Relaxed structures: P63/mmc Sm(0001) on Cmce Ba2PdF6(100)

10 cells of Sm(0001) on 3 of Ba2PdF6(100), with [1-100] along [010]; the film is strained by +1.5% and −2.4% in the plane and +0.3% along its normal. The learned potential PET-MAD placed the film on the substrate, for up to three pairs of terminations. DFT then relaxed up to 6 Å on each side of the interface, with the rest of the substrate held and the rest of the film rigid, and the same atoms of each slab alone.

The strained slab of P63/mmc Sm(0001) alone (Sm40), relaxed in r2SCAN+rVV10:
40
Lattice="0 6.141 0 -18.4193 0 0 0 0 21.6" pbc="T T F"
Sm -18.311 1.597 6.448
Sm -14.628 1.598 6.449
Sm -10.944 1.597 6.447
Sm -7.26 1.597 6.445
Sm -3.575 1.597 6.446
Sm -16.469 4.666 6.443
Sm -12.785 4.667 6.444
Sm -9.102 4.667 6.445
Sm -5.418 4.667 6.445
Sm -1.734 4.667 6.445
Sm -16.469 2.572 9.245
Sm -12.784 2.572 9.244
Sm -9.101 2.572 9.243
Sm -5.417 2.572 9.243
Sm -1.733 2.572 9.244
Sm -18.31 5.642 9.243
Sm -14.626 5.642 9.243
Sm -10.943 5.643 9.243
Sm -7.259 5.642 9.243
Sm -3.575 5.642 9.243
Sm -18.307 1.591 12.249
Sm -14.623 1.591 12.249
Sm -10.939 1.591 12.249
Sm -7.255 1.591 12.249
Sm -3.571 1.591 12.249
Sm -16.465 4.662 12.249
Sm -12.781 4.662 12.249
Sm -9.097 4.662 12.249
Sm -5.413 4.662 12.249
Sm -1.729 4.662 12.249
Sm -16.47 0.616 15.039
Sm -12.786 0.616 15.039
Sm -9.102 0.616 15.039
Sm -5.418 0.616 15.039
Sm -1.734 0.616 15.039
Sm -18.311 3.687 15.039
Sm -14.628 3.687 15.039
Sm -10.944 3.687 15.039
Sm -7.26 3.687 15.039
Sm -3.576 3.687 15.039
